Relaxed structures from a DFT study of an O vacancy near the interface of monoclinic HfO2(001) on amorphous SiO2

They can include metastable forms and reference structures, such as a clean host or a free molecule. Learned potentials proposed many of the starting structures, and made any amorphous part.

A reaction's end (H2Hf50O178Si39), relaxed in r2SCAN:
269
Lattice="11.4649 0 0 0.1224 11.5557 0 0 0 26.6217" pbc="T T T"
O 0.536 4.09 0.045
O 10.486 1.849 0.102
O 2.868 8.65 0.071
O 7.933 8.854 0.119
O 3.441 11.326 0.085
O 1.163 6.739 0.19
O 6.136 4.172 0.298
O 2.77 2.3 0.508
O 9.644 5.299 0.539
O 0.578 9.316 0.494
O 7.443 0.262 0.623
Hf 5.668 11.414 0.69
O 5.45 7.024 0.752
Hf 3.538 6.79 0.939
Hf 9.99 9.024 0.976
Hf 0.773 2.239 1.22
Hf 7.746 4.5 1.235
Hf 9.116 0.795 1.401
Hf 4.715 3.201 1.383
Hf 2.395 10.102 1.54
Hf 0.129 5.591 1.58
O 3.598 4.907 1.743
Hf 6.817 7.996 1.68
O 1.18 0.318 1.771
O 8.298 2.696 1.803
O 5.848 9.737 1.889
O 10.628 7.364 2.002
O 5.464 1.454 2.36
O 10.123 10.696 2.4
O 0.906 3.78 2.539
O 7.742 6.171 2.461
O 3.281 8.363 2.555
O 10.807 1.753 2.741
O 8.609 8.675 2.729
O 6.287 4.029 2.819
O 1.671 6.283 2.817
O 3.848 10.974 2.771
O 3.539 2.863 3.232
O 10.328 5.125 3.236
O 8.137 0.565 3.287
O 1.239 9.741 3.269
O 5.882 7.588 3.497
Hf 0.205 0.008 3.655
Hf 7.136 2.302 3.684
Hf 2.611 4.627 3.696
Hf 9.49 6.976 3.714
Hf 4.826 9.357 3.744
Hf 3.966 1.059 4.026
Hf 1.763 7.939 4.127
Hf 8.662 10.308 4.1
Hf 10.854 3.359 4.155
Hf 6.313 5.695 4.173
O 1.929 0.795 4.403
O 8.848 3.047 4.501
O 4.315 5.401 4.469
O 6.647 10.037 4.454
O 11.22 7.561 4.569
O 5.86 1.319 5.031
O 1.304 3.64 5.098
O 8.216 5.932 5.118
O 10.544 10.554 5.052
O 3.639 8.253 5.154
O 11.142 1.471 5.344
O 4.363 10.728 5.346
O 6.593 3.786 5.384
O 2.055 6.082 5.413
O 8.944 8.39 5.384
O 3.588 2.039 5.909
O 1.355 8.968 5.927
O 8.274 11.295 5.935
O 10.491 4.382 5.965
O 5.951 6.592 6.057
Hf 1.585 1.735 6.288
Hf 8.473 4.055 6.349
Hf 6.273 10.957 6.295
Hf 3.919 6.361 6.375
Hf 10.843 8.618 6.354
Hf 9.9 0.413 6.719
Hf 5.313 2.75 6.713
Hf 3.097 9.654 6.745
Hf 0.768 5.064 6.787
Hf 7.695 7.347 6.796
O 2.114 11.437 7.034
O 8.958 2.23 7.126
O 4.352 4.531 7.127
O 6.704 9.121 7.101
O 11.311 6.858 7.244
O 6.205 1.044 7.654
O 1.645 3.35 7.707
O 10.877 10.271 7.662
O 8.57 5.65 7.774
O 3.995 7.955 7.767
O 4.772 10.518 7.931
O 0.09 1.286 7.965
O 7.011 3.625 7.995
O 2.435 5.919 8.04
O 9.342 8.19 8.053
O 8.827 0.08 8.537
O 4.284 2.437 8.543
O 2.003 9.301 8.523
O 11.152 4.709 8.627
O 6.662 7.036 8.693
Hf 7.907 1.872 8.907
Hf 5.653 8.805 8.948
Hf 1.074 11.108 8.889
Hf 3.318 4.212 8.969
Hf 10.225 6.512 9.085
Hf 4.707 0.594 9.272
Hf 0.149 2.894 9.372
Hf 7.104 5.204 9.436
Hf 9.37 9.828 9.384
Hf 2.479 7.548 9.464
O 2.696 0.282 9.632
O 7.375 9.539 9.73
O 5.093 4.901 9.845
O 9.628 2.453 9.856
O 0.515 7.092 9.947
O 11.262 10.118 10.242
O 6.587 0.833 10.252
O 2.016 3.184 10.297
O 8.963 5.379 10.409
O 4.417 7.735 10.396
O 7.326 3.291 10.543
O 5.108 10.227 10.521
O 0.456 0.995 10.584
O 2.825 5.598 10.631
O 9.681 7.918 10.759
O 4.313 1.603 11.062
O 2.093 8.808 11.13
O 8.953 10.919 11.163
O 11.24 3.866 11.262
Hf 2.331 1.209 11.5
O 6.716 6.107 11.531
Hf 9.201 3.613 11.603
Hf 4.712 5.911 11.622
Hf 7.036 10.448 11.615
Hf 6.125 2.184 11.8
Hf 0.111 8.242 11.753
Hf 3.833 9.449 11.919
Hf 10.749 11.518 11.861
Hf 1.538 4.585 12.015
O 2.939 11.118 12.31
Hf 8.412 7.029 12.39
O 7.473 8.738 12.381
O 4.999 3.853 12.457
O 1.465 6.825 12.584
O 9.585 1.638 12.72
O 2.514 2.87 12.836
O 10.921 9.799 12.781
O 7.183 0.651 12.884
O 4 7.67 13.006
O 7.589 3.064 13.07
O 9.344 4.922 13.11
O 5.39 10.511 13.097
O 10.507 7.037 13.181
O 0.543 0.513 13.298
O 3.292 5.334 13.263
Si 3.974 3.129 13.524
O 4.788 1.628 13.583
Si 8.238 1.69 13.646
Si 2.723 6.823 13.601
O 0.47 4.722 13.678
Si 10.589 5.555 13.955
Si 4.964 0.076 14.231
O 1.607 9.658 14.246
O 8.141 6.958 14.379
Si 0.63 11.037 14.552
H 11.492 2.919 14.847
O 3.841 3.495 15.05
O 3.763 11.22 15.003
O 2.329 7.263 15.106
O 10.776 2.381 15.209
O 8.152 1.584 15.261
O 6.053 0.185 15.409
O 9.103 9.169 15.471
O 10.432 5.391 15.566
Si 1.679 8.684 15.562
O 1.302 0.159 15.85
Si 8.337 7.747 15.758
Si 10.527 9.84 15.886
H 10.56 2.797 16.047
O 0.148 8.594 16.067
Si 6.84 1.327 16.222
Si 2.836 11.068 16.304
O 5.976 2.7 16.387
O 6.878 7.952 16.405
Si 4.591 3.547 16.466
O 2.615 9.481 16.634
O 4.802 5.118 16.751
O 9.133 6.992 16.991
Si 10.313 5.899 17.099
O 10.316 10.509 17.353
O 3.527 2.939 17.506
O 3.368 0.279 17.557
O 0.251 6.534 17.584
O 4.647 7.661 17.607
O 7.172 0.773 17.7
Si 6.128 8.322 17.768
Si 4.269 6.112 17.915
O 6.262 9.917 17.889
O 10.043 4.73 18.246
O 2.697 5.953 18.163
Si 3.084 1.656 18.365
O 1.516 1.721 18.713
Si 7.048 11.064 18.712
Si 1.281 6.351 18.805
Si 10.122 10.607 18.945
O 5.072 5.632 19.232
O 6.704 7.704 19.17
O 8.52 10.639 19.263
O 10.752 0.381 19.463
O 4.024 1.682 19.661
Si 10.743 4.403 19.715
O 1.427 7.708 19.651
O 10.83 9.364 19.726
O 0.7 5.18 19.758
Si 0.396 1.477 19.86
O 6.029 11.367 19.93
O 11.023 2.844 19.987
Si 6.198 6.443 20.048
O 7.447 5.484 20.344
Si 0.763 8.938 20.437
O 1.846 10.155 20.433
Si 4.86 0.773 20.694
O 9.841 4.878 20.977
O 1.202 1.02 21.215
O 5.852 1.732 21.52
O 5.487 6.836 21.464
Si 8.366 5.028 21.59
Si 2.218 11.252 21.585
O 3.826 11.553 21.566
O 5.239 4.211 21.969
O 0.504 8.537 21.996
O 7.768 3.609 22.168
Si 6.261 3.019 22.378
Si 5.042 5.715 22.547
O 8.319 6.197 22.736
O 1.725 10.609 23.014
O 3.546 5.841 23.085
Si 0.733 9.344 23.382
O 6.06 2.499 23.909
O 5.997 5.836 23.85
O 10.77 9.826 23.948
Si 7.388 6.605 24.018
O 10.113 0.712 24.33
O 1.693 4.714 24.344
O 7.107 8.169 24.274
O 11.244 2.988 24.408
Si 3.211 5.192 24.542
O 8.27 10.417 24.501
O 3.526 1.436 24.582
O 1.316 8.399 24.564
O 10.684 5.495 24.758
Si 9.798 10.774 24.802
Si 4.8 2.442 24.898
O 4.12 3.898 24.921
Si 0.327 4.367 25.059
Si 11.086 1.617 25.202
O 8.119 6.021 25.35
Si 7.264 9.423 25.305
O 1.118 1.065 25.663
O 3.449 6.238 25.693
O 5.93 10.207 25.722
Si 9.673 6.213 25.788
Si 2.752 1.096 25.971
O 10.124 7.726 26.003
Si 1.369 8.221 26.169
O 5.206 1.839 26.369
O 9.966 10.775 26.422

A reaction's end (H2Hf50O178Si39), relaxed in r2SCAN:
269
Lattice="11.4649 0 0 0.1224 11.5557 0 0 0 26.6217" pbc="T T T"
O 10.496 1.823 0.113
O 0.512 4.076 0.065
O 2.878 8.64 0.083
O 7.933 8.806 0.089
O 3.445 11.321 0.075
O 1.169 6.731 0.214
O 6.183 4.162 0.306
O 2.783 2.297 0.506
O 9.634 5.321 0.498
O 0.59 9.314 0.506
O 7.458 0.243 0.626
Hf 5.685 11.395 0.673
O 5.452 7.013 0.756
Hf 3.541 6.784 0.965
Hf 9.995 9.018 0.969
Hf 0.785 2.239 1.225
Hf 7.783 4.493 1.251
Hf 9.128 0.784 1.405
Hf 4.744 3.196 1.382
Hf 2.411 10.103 1.539
Hf 0.131 5.587 1.583
Hf 6.826 7.985 1.67
O 1.196 0.318 1.768
O 8.325 2.688 1.814
O 3.626 4.9 1.755
O 5.864 9.728 1.883
O 10.635 7.36 1.999
O 5.485 1.455 2.365
O 10.14 10.693 2.401
O 0.921 3.781 2.547
O 7.756 6.173 2.465
O 3.297 8.366 2.562
O 10.826 1.755 2.745
O 8.617 8.68 2.716
O 6.308 4.028 2.828
O 1.69 6.281 2.816
O 3.868 10.979 2.763
O 3.553 2.862 3.224
O 10.323 5.122 3.223
O 8.153 0.568 3.287
O 1.257 9.746 3.267
O 5.896 7.59 3.494
Hf 0.229 0.014 3.654
Hf 7.159 2.305 3.69
Hf 2.635 4.628 3.696
Hf 9.504 6.986 3.709
Hf 4.851 9.366 3.74
Hf 3.989 1.065 4.021
Hf 1.785 7.946 4.125
Hf 8.683 10.312 4.096
Hf 10.872 3.365 4.157
Hf 6.331 5.701 4.174
O 1.951 0.802 4.406
O 8.868 3.052 4.512
O 4.334 5.402 4.479
O 6.668 10.047 4.453
O 11.239 7.57 4.563
O 5.88 1.332 5.035
O 10.565 10.568 5.049
O 1.324 3.655 5.101
O 8.236 5.947 5.117
O 3.661 8.268 5.15
O 11.167 1.489 5.339
O 4.388 10.747 5.335
O 6.617 3.802 5.392
O 2.078 6.1 5.419
O 8.965 8.408 5.368
O 3.613 2.073 5.899
O 1.378 8.999 5.912
O 8.299 11.324 5.924
O 10.515 4.408 5.96
O 5.974 6.616 6.051
Hf 1.609 1.765 6.285
Hf 10.868 8.646 6.34
Hf 6.297 10.991 6.288
Hf 8.496 4.082 6.352
Hf 3.944 6.383 6.377
Hf 9.922 0.441 6.711
Hf 5.332 2.775 6.717
Hf 3.125 9.679 6.732
Hf 0.789 5.088 6.789
Hf 7.72 7.369 6.785
O 2.165 11.477 7.044
O 8.997 2.266 7.138
O 4.392 4.565 7.149
O 6.743 9.153 7.097
O 11.337 6.884 7.235
O 6.234 1.08 7.655
O 1.673 3.382 7.713
O 10.905 10.304 7.65
O 8.596 5.683 7.771
O 4.027 7.991 7.751
O 0.124 1.32 7.948
O 4.804 10.554 7.915
O 7.038 3.657 8.002
O 2.468 5.948 8.05
O 9.373 8.227 8.026
O 8.843 0.109 8.519
O 4.294 2.462 8.541
O 2.023 9.325 8.493
O 11.172 4.737 8.629
O 6.683 7.063 8.677
Hf 7.942 1.907 8.91
Hf 5.692 8.841 8.927
Hf 1.119 11.144 8.879
Hf 3.351 4.245 8.986
Hf 10.251 6.552 9.071
Hf 4.735 0.628 9.278
Hf 0.191 2.926 9.375
Hf 7.113 5.242 9.441
Hf 2.508 7.594 9.449
Hf 9.415 9.862 9.358
O 2.746 0.256 9.685
O 7.43 9.546 9.743
O 9.667 2.465 9.888
O 5.113 4.917 9.889
O 0.545 7.142 9.918
O 11.291 10.148 10.216
O 6.617 0.882 10.25
O 2.052 3.211 10.305
O 8.982 5.41 10.405
O 4.447 7.776 10.361
O 0.499 1.012 10.519
O 7.358 3.333 10.539
O 5.181 10.282 10.476
O 2.854 5.648 10.658
O 9.703 7.958 10.717
O 4.347 1.662 11.072
O 2.123 8.908 11.088
O 9.019 11.026 11.134
O 11.289 3.907 11.272
Hf 2.342 1.266 11.528
O 6.724 6.18 11.519
Hf 9.252 3.686 11.587
Hf 7.115 10.504 11.588
Hf 4.714 5.983 11.661
Hf 0.1 8.331 11.691
Hf 6.145 2.257 11.786
Hf 3.873 9.55 11.841
Hf 10.683 0.04 11.853
Hf 1.588 4.654 12.055
Hf 8.393 7.064 12.435
O 7.63 8.843 12.442
O 3.026 11.188 12.4
O 5.019 3.894 12.546
O 1.446 6.975 12.554
O 11.04 9.913 12.74
O 2.574 2.97 12.85
O 7.209 0.734 12.867
O 9.658 1.658 12.861
O 4.045 7.81 12.934
O 7.631 3.136 13.049
O 5.507 10.545 13.019
O 0.774 0.946 13.078
O 9.41 4.97 13.1
O 10.448 7.154 13.212
O 3.285 5.547 13.319
O 4.736 1.577 13.634
Si 8.241 1.762 13.645
Si 4.017 3.1 13.584
Si 2.713 7.064 13.559
O 0.521 4.874 13.673
Si 10.623 5.659 13.948
Si 5.063 0.02 14.222
O 7.902 6.8 14.363
O 1.329 10.353 14.468
Si 0.907 0.407 14.601
O 2.297 7.846 14.918
H 9.9 10.472 14.966
O 3.895 3.56 15.081
O 4.103 10.777 15.11
H 10.224 0.993 15.287
O 8.22 1.723 15.28
O 6.168 0.308 15.353
O 11.138 0.859 15.533
O 10.46 5.477 15.544
Si 1.495 9.139 15.52
O 2.14 0.89 15.553
Si 7.966 7.251 15.898
O 11.481 8.674 15.924
O 8.858 8.579 16.077
Si 10.114 9.55 16.074
Si 6.882 1.436 16.241
Si 3.102 11.243 16.284
O 6.5 7.618 16.441
O 5.998 2.797 16.453
Si 4.588 3.641 16.525
O 2.301 9.89 16.731
O 4.686 5.228 16.812
O 8.569 6.202 17.011
Si 10.083 5.645 17.105
O 10.21 10.359 17.462
O 3.658 0.372 17.575
O 3.544 3.015 17.579
O 7.185 0.77 17.68
O 11.214 6.633 17.743
O 4.361 7.79 17.706
Si 5.922 8.284 17.781
O 6.326 9.847 17.791
O 2.383 6.052 17.924
Si 3.988 6.211 17.913
O 10.098 4.361 18.13
Si 3.149 1.689 18.397
O 1.563 1.585 18.684
Si 1.015 6.385 18.729
Si 7.012 11.04 18.662
Si 10.05 10.578 19.042
O 6.488 7.67 19.185
O 4.694 5.728 19.295
O 8.447 10.67 19.337
O 10.751 0.349 19.439
O 1.279 7.691 19.618
Si 10.719 4.259 19.653
O 0.612 5.144 19.685
O 3.993 1.743 19.759
O 5.923 11.336 19.816
Si 0.442 1.392 19.852
O 10.724 9.372 19.896
Si 5.971 6.396 20.035
O 11.118 2.77 20.081
O 7.21 5.381 20.239
Si 0.695 8.898 20.488
O 1.822 10.073 20.452
Si 4.838 0.735 20.689
O 9.685 4.811 20.774
O 1.228 0.936 21.213
Si 8.234 4.987 21.436
O 5.87 1.633 21.534
O 5.403 6.779 21.509
O 3.835 11.466 21.549
Si 2.23 11.169 21.588
O 5.176 4.129 21.999
O 0.511 8.46 22.043
O 7.716 3.573 22.092
Si 6.236 2.954 22.365
Si 5.007 5.64 22.584
O 8.234 6.184 22.563
O 1.75 10.547 23.029
O 3.524 5.782 23.142
Si 0.746 9.297 23.407
O 6.011 5.78 23.846
O 6.08 2.453 23.908
Si 7.394 6.586 23.914
O 10.79 9.806 23.96
O 7.096 8.146 24.215
O 10.113 0.689 24.332
O 11.18 2.988 24.429
O 1.737 4.569 24.397
O 8.281 10.38 24.487
O 3.545 1.432 24.586
Si 3.222 5.133 24.6
O 1.328 8.359 24.588
O 10.772 5.532 24.749
Si 9.803 10.749 24.801
Si 4.832 2.415 24.911
O 4.185 3.881 24.987
Si 0.33 4.339 25.073
Si 11.076 1.603 25.206
O 8.197 6.02 25.203
Si 7.266 9.38 25.272
O 1.125 1.077 25.648
O 3.427 6.204 25.73
Si 9.707 6.23 25.741
O 5.945 10.181 25.71
Si 2.756 1.095 25.967
O 10.152 7.74 25.99
Si 1.376 8.209 26.19
O 5.238 1.815 26.38
O 9.965 10.759 26.421

A reaction's end (H2Hf50O178Si39), relaxed in HSE06:
269
Lattice="11.4649 0 0 0.1224 11.5557 0 0 0 26.6217" pbc="T T T"
O 10.497 1.845 0.111
O 0.534 4.091 0.052
O 2.87 8.653 0.077
O 7.941 8.85 0.112
O 3.451 11.332 0.094
O 1.176 6.744 0.205
O 6.15 4.162 0.311
O 2.779 2.305 0.516
O 9.637 5.301 0.532
O 0.584 9.315 0.5
O 7.453 0.27 0.623
Hf 5.686 11.416 0.678
O 5.45 7.032 0.757
Hf 3.541 6.794 0.94
Hf 9.997 9.023 0.975
Hf 0.783 2.24 1.225
Hf 7.752 4.497 1.25
Hf 9.121 0.798 1.41
Hf 4.72 3.204 1.392
Hf 2.399 10.105 1.547
Hf 0.127 5.596 1.585
Hf 6.817 8.003 1.679
O 1.189 0.321 1.781
O 8.307 2.694 1.817
O 3.609 4.914 1.756
O 5.849 9.743 1.888
O 10.628 7.363 2.009
O 5.464 1.458 2.362
O 10.124 10.698 2.404
O 0.904 3.785 2.543
O 7.739 6.176 2.464
O 3.278 8.366 2.559
O 10.82 1.752 2.743
O 8.613 8.675 2.725
O 6.299 4.028 2.827
O 1.67 6.279 2.823
O 3.847 10.969 2.784
O 3.541 2.863 3.23
O 10.325 5.125 3.231
O 8.141 0.565 3.288
O 1.241 9.743 3.269
O 5.883 7.591 3.491
Hf 0.21 0.006 3.657
Hf 7.141 2.298 3.688
Hf 2.615 4.628 3.695
Hf 9.49 6.975 3.714
Hf 4.828 9.357 3.744
Hf 3.965 1.06 4.03
Hf 1.76 7.939 4.131
Hf 8.663 10.307 4.104
Hf 10.854 3.36 4.159
Hf 6.312 5.699 4.177
O 1.931 0.799 4.41
O 8.851 3.046 4.509
O 4.316 5.402 4.476
O 6.65 10.037 4.458
O 11.22 7.564 4.574
O 5.857 1.324 5.033
O 1.301 3.644 5.1
O 8.212 5.939 5.119
O 10.542 10.559 5.056
O 3.634 8.259 5.155
O 11.149 1.472 5.346
O 4.372 10.726 5.349
O 6.601 3.787 5.385
O 2.061 6.082 5.412
O 8.95 8.391 5.382
O 3.591 2.043 5.905
O 1.357 8.969 5.926
O 8.277 11.3 5.931
O 10.492 4.389 5.959
O 5.952 6.601 6.051
Hf 1.59 1.74 6.287
Hf 8.477 4.059 6.346
Hf 6.278 10.961 6.293
Hf 3.923 6.368 6.371
Hf 10.847 8.624 6.353
Hf 9.901 0.419 6.722
Hf 5.314 2.758 6.713
Hf 3.097 9.661 6.746
Hf 0.768 5.071 6.787
Hf 7.694 7.355 6.798
O 2.112 11.44 7.035
O 8.963 2.234 7.13
O 4.354 4.538 7.128
O 6.708 9.128 7.106
O 11.311 6.862 7.247
O 6.202 1.05 7.654
O 1.642 3.357 7.707
O 10.876 10.277 7.665
O 8.564 5.658 7.771
O 3.991 7.963 7.765
O 4.779 10.52 7.928
O 0.095 1.288 7.965
O 7.018 3.625 7.99
O 2.44 5.921 8.034
O 9.347 8.194 8.052
O 8.827 0.082 8.534
O 4.287 2.443 8.535
O 2.007 9.309 8.522
O 11.151 4.711 8.617
O 6.662 7.042 8.684
Hf 7.908 1.874 8.903
Hf 5.654 8.808 8.944
Hf 1.075 11.111 8.886
Hf 3.321 4.215 8.96
Hf 10.226 6.513 9.08
Hf 4.71 0.599 9.266
Hf 0.146 2.899 9.371
Hf 7.104 5.209 9.431
Hf 9.367 9.831 9.389
Hf 2.474 7.55 9.461
O 2.699 0.299 9.62
O 7.373 9.544 9.737
O 5.094 4.909 9.839
O 9.629 2.453 9.858
O 0.513 7.095 9.949
O 6.584 0.844 10.25
O 11.257 10.131 10.242
O 2.011 3.197 10.293
O 8.961 5.378 10.396
O 4.41 7.747 10.39
O 7.333 3.296 10.533
O 5.109 10.232 10.52
O 0.463 1.002 10.589
O 2.829 5.604 10.623
O 9.685 7.918 10.76
O 4.317 1.617 11.046
O 2.09 8.802 11.126
O 11.238 3.873 11.249
O 8.954 10.919 11.165
Hf 2.347 1.226 11.48
O 6.718 6.119 11.518
Hf 9.203 3.617 11.593
Hf 4.714 5.923 11.607
Hf 7.036 10.453 11.615
Hf 6.124 2.198 11.793
Hf 0.109 8.243 11.753
Hf 3.824 9.46 11.914
Hf 10.752 11.522 11.865
Hf 1.533 4.594 12.008
O 2.918 11.124 12.286
O 5.004 3.869 12.446
Hf 8.405 7.038 12.399
O 7.468 8.747 12.388
O 1.462 6.818 12.582
O 9.579 1.642 12.726
O 2.52 2.883 12.828
O 10.929 9.801 12.782
O 7.173 0.662 12.877
O 3.994 7.668 12.989
O 7.592 3.069 13.056
O 9.335 4.936 13.095
O 5.373 10.529 13.092
O 3.292 5.33 13.248
O 10.501 7.041 13.182
O 0.509 0.494 13.326
Si 3.976 3.159 13.514
O 4.79 1.653 13.564
Si 8.228 1.696 13.639
Si 2.726 6.819 13.59
O 0.456 4.721 13.662
Si 10.581 5.556 13.945
Si 4.953 0.104 14.216
O 1.607 9.631 14.236
O 8.124 6.948 14.383
Si 0.607 10.987 14.546
H 11.483 2.945 14.932
O 3.867 3.518 15.041
O 3.738 11.289 14.981
O 2.346 7.252 15.096
O 8.137 1.591 15.251
O 10.792 2.382 15.292
O 6.036 0.201 15.398
O 9.134 9.106 15.502
O 10.432 5.384 15.554
Si 1.71 8.674 15.559
Si 8.329 7.709 15.774
O 1.269 0.102 15.854
Si 10.546 9.797 15.912
H 10.557 2.781 16.13
O 0.198 8.584 16.107
Si 6.833 1.329 16.218
Si 2.829 11.068 16.283
O 5.974 2.7 16.403
O 6.877 7.949 16.418
Si 4.589 3.545 16.471
O 2.677 9.472 16.593
O 4.793 5.108 16.78
O 9.097 6.921 17
Si 10.297 5.854 17.095
O 10.318 10.472 17.37
O 3.339 0.272 17.549
O 3.512 2.921 17.483
O 0.219 6.503 17.595
O 4.645 7.651 17.614
O 7.171 0.757 17.686
Si 6.123 8.313 17.778
Si 4.251 6.11 17.93
O 6.26 9.905 17.907
O 10.046 4.67 18.228
O 2.677 5.961 18.164
Si 3.069 1.648 18.354
O 1.508 1.724 18.718
Si 7.048 11.061 18.71
Si 1.256 6.331 18.808
Si 10.118 10.595 18.956
O 6.693 7.69 19.177
O 5.037 5.638 19.255
O 8.518 10.642 19.265
O 10.751 0.372 19.454
O 4.017 1.67 19.643
Si 10.733 4.371 19.707
O 1.386 7.683 19.661
O 0.687 5.151 19.754
O 10.814 9.363 19.759
Si 0.393 1.461 19.862
O 6.036 11.38 19.927
O 11.017 2.821 20.009
Si 6.18 6.437 20.054
O 7.419 5.465 20.337
O 1.844 10.12 20.439
Si 0.746 8.918 20.453
Si 4.852 0.771 20.681
O 9.818 4.862 20.949
O 1.2 0.988 21.207
O 5.824 1.74 21.515
O 5.482 6.838 21.471
O 3.824 11.537 21.545
Si 8.35 5.015 21.573
Si 2.22 11.225 21.576
O 5.239 4.217 21.986
O 0.498 8.521 22.012
O 7.758 3.599 22.158
Si 6.251 3.016 22.376
Si 5.042 5.721 22.557
O 8.312 6.19 22.71
O 1.736 10.59 23.009
O 3.548 5.842 23.095
Si 0.738 9.336 23.388
O 6.056 2.487 23.904
O 6.002 5.859 23.851
Si 7.4 6.615 23.997
O 10.783 9.832 23.952
O 10.13 0.712 24.34
O 7.129 8.178 24.256
O 11.247 2.988 24.419
O 1.703 4.699 24.353
Si 3.216 5.187 24.547
O 8.284 10.421 24.498
O 3.527 1.439 24.59
O 1.319 8.4 24.575
O 10.701 5.497 24.763
Si 9.809 10.776 24.805
Si 4.802 2.441 24.898
O 4.131 3.897 24.919
Si 0.334 4.365 25.066
Si 11.096 1.62 25.213
O 8.139 6.032 25.319
Si 7.28 9.423 25.297
O 1.13 1.08 25.681
O 3.447 6.227 25.701
O 5.949 10.206 25.716
Si 9.681 6.213 25.783
Si 2.766 1.103 25.983
O 10.139 7.718 26.014
Si 1.373 8.221 26.177
O 5.203 1.84 26.369
O 9.971 10.771 26.423
